Relaxed structures: I41/amd Mo2N(001) on I4/mmm Ba2SnO4(001)

1 cell of Mo2N(001) on 1 of Ba2SnO4(001), with [010] along [010]; the film is strained by −2.6% and −2.6% in the plane and +5.7% along its normal. The learned potential PET-MAD placed the film on the substrate, for up to three pairs of terminations. DFT then relaxed up to 6 Å on each side of the interface, with the rest of the substrate held and the rest of the film rigid, and the same atoms of each slab alone.

The interface (6 Ba, 12 Mo, 6 N, 12 O and 3 Sn atoms), relaxed in r2SCAN+rVV10:
39
Lattice="4.1438 0 0 0 4.1438 0 0 0 44.8" pbc="T T F"
O 4.139 0.004 7.259
Ba 2.072 2.072 7.356
O 2.069 0.001 9.3
Sn 4.14 0.001 9.298
O 4.142 2.074 9.301
Ba 2.067 2.071 11.243
O 4.143 0.005 11.367
O 2.072 2.072 13.864
Ba 0 0 13.988
O 2.072 0 15.934
O 0 2.072 15.934
Sn 2.072 2.072 15.934
Ba 0 0 17.881
O 2.072 2.072 18.005
O 0.009 4.121 20.514
Ba 2.079 2.054 20.621
O 0.009 2.05 22.563
Sn 0.009 4.122 22.587
O 2.08 4.123 22.555
Ba 2.08 2.054 24.449
O 0.011 4.115 24.668
N 0.016 2.04 26.858
Mo 0.015 4.112 27.021
Mo 2.088 2.035 27.333
Mo 2.087 4.107 28.892
Mo 0.016 2.035 29.029
N 0.016 4.106 29.191
N 2.088 4.105 31.028
Mo 2.089 2.033 31.237
Mo 0.016 4.109 31.308
Mo 0.018 2.034 33.084
Mo 2.085 4.108 33.158
N 2.089 2.035 33.351
N 0.016 2.032 35.212
Mo 0.02 4.104 35.352
Mo 2.09 2.029 35.484
Mo 0.012 2.034 37.239
Mo 2.095 4.111 37.228
N 0.024 4.102 37.581

The strained slab of I41/amd Mo2N(001) alone (12 Mo and 6 N atoms), relaxed in r2SCAN+rVV10:
18
Lattice="4.1438 0 0 0 4.1438 0 0 0 24" pbc="T T F"
N 0.041 1.942 6.605
Mo 0.033 4.013 6.946
Mo 2.112 1.937 6.996
Mo 2.111 4.01 8.679
Mo 0.041 1.939 8.818
N 0.039 4.01 8.997
N 2.11 4.011 10.842
Mo 2.11 1.939 11.015
Mo 0.038 4.012 11.139
Mo 0.041 1.942 12.884
Mo 2.108 4.016 12.958
N 2.112 1.943 13.151
N 0.039 1.939 15.012
Mo 0.043 4.012 15.152
Mo 2.113 1.936 15.284
Mo 0.035 1.941 17.039
Mo 2.118 4.019 17.028
N 0.047 4.01 17.38
